Relaxed structures from a DFT study of these cases:
- bulk wurtzite AlN; stress-free
- bulk fcc Pt; stress-free
- a shorted capacitor of wurtzite AlN (0001) between Pt(001) electrodes; 8 cation planes thick, fcc Pt strained to fit the film, abrupt single-domain model

They can include metastable forms, forms that only their symmetry keeps from distorting, and reference structures, such as a clean host or a free molecule. Many lattices were held, and may come from another functional. Learned potentials proposed many of the starting structures, and made any amorphous part.

A periodic stack of film and electrode (56 Al, 56 N and 40 Pt atoms), relaxed in r2SCAN+rVV10 with its third lattice vector free:
152
Lattice="0 5.3705 0 -10.8524 2.6853 0 0.1826 0.3544 30.6638" pbc="T T T"
Al -7.851 2.624 0.036
Al -4.759 2.625 0.016
Al -9.338 5.31 0.016
Al -6.246 5.309 0.036
Al -3.168 5.311 0.002
Al -0.076 5.311 0.002
N -1.623 2.645 1.835
N -7.836 2.628 1.932
N -4.735 2.63 1.914
N -9.363 5.316 1.914
N -6.263 5.313 1.932
N -3.167 5.317 1.902
N -0.078 5.317 1.902
Al -1.623 0.855 2.471
Al -9.383 3.526 2.505
Al -6.28 3.524 2.514
Al -3.17 3.525 2.475
Al -0.077 3.525 2.476
Al -7.819 6.209 2.514
Al -4.715 6.21 2.505
N -1.623 0.849 4.372
N -9.379 3.527 4.396
N -6.274 3.525 4.404
N -3.17 3.525 4.376
N -0.077 3.525 4.377
N -7.824 6.21 4.404
N -4.72 6.212 4.397
Al -7.827 2.632 4.986
Al -4.719 2.632 4.981
Al -1.624 2.632 4.977
Al -9.38 5.317 4.981
Al -6.272 5.317 4.987
Al -3.168 5.316 4.972
Al -0.078 5.316 4.972
N -7.826 2.632 6.879
N -4.721 2.632 6.875
N -1.624 2.63 6.871
N -9.378 5.317 6.875
N -6.273 5.317 6.879
N -3.171 5.315 6.869
N -0.076 5.315 6.869
Al -1.624 0.841 7.462
Al -9.378 3.526 7.462
Al -6.274 3.525 7.464
Al -3.172 3.527 7.464
Al -0.075 3.526 7.464
Al -7.826 6.212 7.464
Al -4.722 6.211 7.463
N -1.625 0.84 9.357
N -9.378 3.524 9.357
N -6.276 3.524 9.359
N -3.175 3.525 9.358
N -0.076 3.526 9.358
N -7.826 6.21 9.359
N -4.724 6.21 9.358
Al -7.827 2.629 9.948
Al -4.726 2.629 9.948
Al -1.626 2.63 9.948
Al -9.377 5.315 9.947
Al -6.276 5.315 9.948
Al -3.175 5.315 9.949
Al -0.075 5.315 9.949
N -7.828 2.629 11.844
N -4.728 2.629 11.843
N -1.627 2.629 11.842
N -9.379 5.315 11.841
N -6.278 5.314 11.843
N -3.178 5.314 11.844
N -0.077 5.315 11.844
Al -1.628 0.84 12.433
Al -9.378 3.526 12.434
Al -6.277 3.524 12.435
Al -3.177 3.523 12.433
Al -0.076 3.524 12.433
Al -7.829 6.209 12.433
Al -4.729 6.209 12.434
N -1.628 0.839 14.326
N -9.378 3.526 14.328
N -6.278 3.525 14.33
N -3.177 3.522 14.326
N -0.077 3.521 14.326
N -7.83 6.208 14.328
N -4.73 6.21 14.329
Al -7.829 2.627 14.916
Al -4.726 2.63 14.921
Al -1.627 2.63 14.92
Al -9.38 5.317 14.922
Al -6.28 5.316 14.922
Al -3.178 5.312 14.913
Al -0.077 5.311 14.911
N -7.831 2.627 16.81
N -4.73 2.63 16.821
N -1.628 2.624 16.82
N -9.377 5.313 16.826
N -6.275 5.316 16.822
N -3.174 5.311 16.806
N -0.075 5.312 16.8
Al -1.624 0.824 17.411
Al -9.381 3.512 17.415
Al -6.28 3.523 17.431
Al -4.722 6.207 17.428
Al -3.17 3.533 17.46
Al -0.079 3.54 17.469
Al -7.831 6.22 17.461
Pt -1.445 3.909 19.714
Pt -9.576 6.592 19.748
Pt -6.872 3.895 19.839
Pt -4.165 3.899 19.797
Pt -6.872 6.582 19.809
Pt -4.166 6.584 19.84
Pt -1.447 1.222 19.855
Pt -9.579 3.904 19.862
Pt -8.226 2.562 21.893
Pt -5.523 2.567 21.896
Pt -2.803 2.582 21.86
Pt -0.075 2.584 21.852
Pt -2.808 5.249 21.854
Pt -0.089 5.243 21.852
Pt -8.213 5.259 21.893
Pt -5.518 5.255 21.898
Pt -1.442 1.234 23.875
Pt -9.553 3.919 23.934
Pt -4.166 3.916 23.929
Pt -1.439 3.92 23.898
Pt -9.568 6.604 23.931
Pt -4.183 6.602 23.946
Pt -6.856 3.916 23.987
Pt -6.88 6.606 23.991
Pt -2.821 2.544 25.923
Pt -0.052 2.543 25.919
Pt -2.817 5.283 25.926
Pt -0.056 5.285 25.924
Pt -5.507 5.249 26.05
Pt -8.222 2.573 26.052
Pt -5.512 2.565 26.058
Pt -8.214 5.257 26.054
Pt -1.433 3.89 27.758
Pt -1.43 1.204 28.064
Pt -9.509 3.907 28.114
Pt -4.206 6.574 28.114
Pt -6.727 3.905 28.157
Pt -4 3.895 28.153
Pt -9.717 6.593 28.154
Pt -6.991 6.593 28.16
N -1.439 1.184 30.133
N -3.054 3.888 30.105
N 0.175 3.888 30.102
N -9.213 3.88 30.176
N -6.144 3.884 30.182
N -7.588 6.569 30.181
N -4.519 6.565 30.174
Al -1.439 2.999 30.558
